Relaxed point defects in InGa3As4 (P-43m)

Each is one defect in a periodic cell, named by the atoms that it adds and removes. Nearby atoms may have rearranged, and its site needn't be the most stable one. Unless it was free, the lattice is the bulk crystal's, which may come from another functional.

Ga in place of one As atom (As47Ga37In12, charge -1, atomic moments summing to 0.6 μB), relaxed in r2SCAN+rVV10:
96
Lattice="5.7568 11.5137 5.7568 5.7568 5.7568 -11.5137 -5.7568 11.5137 -5.7568" pbc="T T T"
Ga 2.817 17.234 -14.451
As 1.501 15.734 -13.005
As 4.231 24.502 -13.037
In -0.016 17.258 -11.567
Ga 2.853 20.126 -11.563
In 5.747 5.81 -11.484
Ga 2.87 14.358 -11.522
In 5.735 23.016 -11.534
As -1.499 15.769 -10.052
As 4.235 21.515 -10.054
As 4.215 10.019 -10.025
As 1.492 12.996 -10.035
As 4.256 15.76 -10.041
As 1.475 18.749 -10.048
As 7.229 24.507 -10.036
Ga 5.675 8.515 -8.729
Ga 0.002 14.38 -8.679
Ga 5.745 14.369 -8.654
Ga 2.86 17.249 -8.66
Ga 5.737 20.137 -8.663
Ga 2.859 23.004 -8.654
Ga 2.841 11.493 -8.65
Ga 8.624 17.256 -8.643
Ga 8.615 23.01 -8.65
Ga 5.748 25.893 -8.635
As 1.461 10.012 -7.254
As 7.193 9.964 -7.311
As -1.485 13.017 -7.316
As 4.239 12.991 -7.274
As 1.478 15.767 -7.27
As 7.237 15.761 -7.264
As 4.238 18.756 -7.279
As 9.997 18.767 -7.268
As 1.469 21.52 -7.268
As 7.218 21.524 -7.272
As 4.232 24.508 -7.273
As 4.188 7.249 -7.243
Ga 2.83 8.62 -5.754
In -0.055 11.504 -5.772
In 5.751 11.485 -5.794
Ga -2.946 14.298 -5.806
Ga 2.856 14.368 -5.774
Ga 8.628 14.378 -5.766
In -0.016 17.262 -5.764
In 5.736 17.261 -5.779
Ga 2.865 20.137 -5.773
Ga 8.61 20.148 -5.772
In 5.74 23.028 -5.772
As 1.476 7.236 -4.265
As -1.492 9.979 -4.256
As 4.245 10.007 -4.287
As 1.467 12.991 -4.28
As 7.23 12.99 -4.282
As -1.523 15.746 -4.32
As 4.243 15.762 -4.287
As 10.009 15.773 -4.268
As 7.231 18.747 -4.28
As 1.484 18.761 -4.273
As 4.25 21.519 -4.288
Ga -4.203 13.037 -4.221
Ga 2.863 5.735 -2.912
Ga -0.011 8.601 -2.887
Ga 5.739 8.614 -2.901
Ga 2.856 11.489 -2.9
Ga -0.044 14.373 -2.899
Ga 5.732 14.371 -2.896
Ga -2.9 17.212 -2.904
Ga 2.861 17.25 -2.892
Ga 8.605 17.245 -2.874
Ga -0.012 20.144 -2.875
Ga 5.743 20.133 -2.893
Ga 2.876 23.01 -2.89
As 1.499 4.261 -1.534
As -1.507 7.224 -1.505
As 4.242 7.237 -1.52
As 1.477 9.999 -1.504
As -1.518 12.971 -1.52
As 4.232 12.994 -1.516
As 1.465 15.759 -1.516
As 7.213 15.752 -1.504
As 4.237 18.755 -1.516
As 1.477 21.547 -1.481
In -0.014 5.709 -0.016
Ga 2.861 8.611 -0.01
In -0.013 11.514 -0.019
In 5.735 11.505 -0.015
Ga 2.854 14.379 -0.014
Ga 8.615 14.375 -0.008
In 5.734 17.267 -0.011
Ga 2.869 20.14 -0.001
As 1.478 7.225 1.479
As 4.248 10.006 1.482
As 1.483 12.993 1.485
As 7.231 12.99 1.484
As 4.24 15.765 1.472
Ga 5.744 14.392 2.868

Ga in place of one As atom (As47Ga37In12, charge +1, atomic moments summing to 0.6 μB), relaxed in r2SCAN+rVV10:
96
Lattice="5.7568 11.5137 5.7568 5.7568 5.7568 -11.5137 -5.7568 11.5137 -5.7568" pbc="T T T"
As 1.505 15.709 -13.002
In -0.002 17.229 -11.556
Ga 2.855 20.086 -11.57
Ga 2.88 14.334 -11.525
As 4.182 10.022 -10.065
As -1.505 15.736 -10.057
As 1.477 18.722 -10.051
As 4.227 21.491 -10.074
As 1.469 12.975 -10.043
As 4.258 15.735 -10.043
Ga 5.58 8.533 -8.76
Ga 5.744 14.349 -8.664
Ga 0.004 14.38 -8.668
Ga 2.865 17.226 -8.67
Ga -0.009 20.101 -8.662
Ga 5.718 20.113 -8.677
Ga 2.855 22.978 -8.673
Ga 2.823 11.493 -8.646
Ga 5.77 25.86 -8.63
As 7.203 9.889 -7.367
As 4.199 7.188 -7.258
As 1.465 9.979 -7.272
As -1.482 12.972 -7.303
As 4.246 12.968 -7.284
As 1.488 15.743 -7.263
As 7.233 15.744 -7.269
As 4.23 18.733 -7.286
As 1.468 21.498 -7.279
As 7.195 21.51 -7.29
As 4.227 24.486 -7.291
Ga -2.921 14.338 -5.869
Ga 2.847 8.608 -5.773
In 5.747 11.444 -5.828
In -0.027 11.476 -5.768
Ga 2.862 14.343 -5.771
Ga 8.625 14.358 -5.791
In -0.011 17.246 -5.771
In 5.725 17.241 -5.79
In 11.405 17.277 -5.797
Ga 2.851 20.111 -5.786
Ga 8.565 20.137 -5.785
In 5.718 23.005 -5.78
As 1.487 7.2 -4.295
As -1.464 9.946 -4.26
As 4.261 9.972 -4.298
As 1.478 12.965 -4.283
As 7.235 12.956 -4.314
As -1.528 15.704 -4.312
As 4.241 15.741 -4.295
As 1.473 18.747 -4.254
As 7.221 18.724 -4.289
As 4.234 21.49 -4.29
Ga -4.153 13.023 -4.181
As 10.016 15.747 -4.244
Ga 2.885 5.73 -2.928
Ga 0.014 8.567 -2.891
Ga -2.886 11.433 -2.918
Ga 2.866 11.463 -2.911
Ga -0.027 14.341 -2.897
Ga 5.719 14.334 -2.918
Ga -2.904 17.202 -2.919
Ga 2.86 17.226 -2.896
Ga 8.576 17.219 -2.883
Ga -0.027 20.141 -2.865
Ga 5.732 20.109 -2.903
Ga 2.876 23.003 -2.908
As 1.487 4.254 -1.553
As -1.503 7.201 -1.517
As 4.249 7.213 -1.515
As 1.494 9.972 -1.514
As -1.492 12.942 -1.509
As 4.232 12.967 -1.525
As 1.466 15.738 -1.521
As 7.203 15.714 -1.523
As -1.52 18.718 -1.523
As 4.231 18.736 -1.522
As 1.508 21.551 -1.451
In -0.009 5.71 -0.025
Ga 2.865 8.591 -0.016
In 0.007 11.47 -0.016
In 5.736 11.484 -0.029
Ga 2.852 14.353 -0.026
Ga 8.612 14.35 -0.027
In -0.018 17.236 -0.024
In 5.727 17.238 -0.031
Ga 2.883 20.11 0.017
As 1.482 7.208 1.472
As 4.253 9.991 1.478
As 1.481 12.978 1.481
As 7.231 12.971 1.471
As 4.236 15.743 1.46
As 1.478 18.722 1.476
Ga 5.752 14.38 2.835
Ga 2.852 11.466 2.852
Ga 2.861 17.224 2.861
As 4.219 13.03 4.221
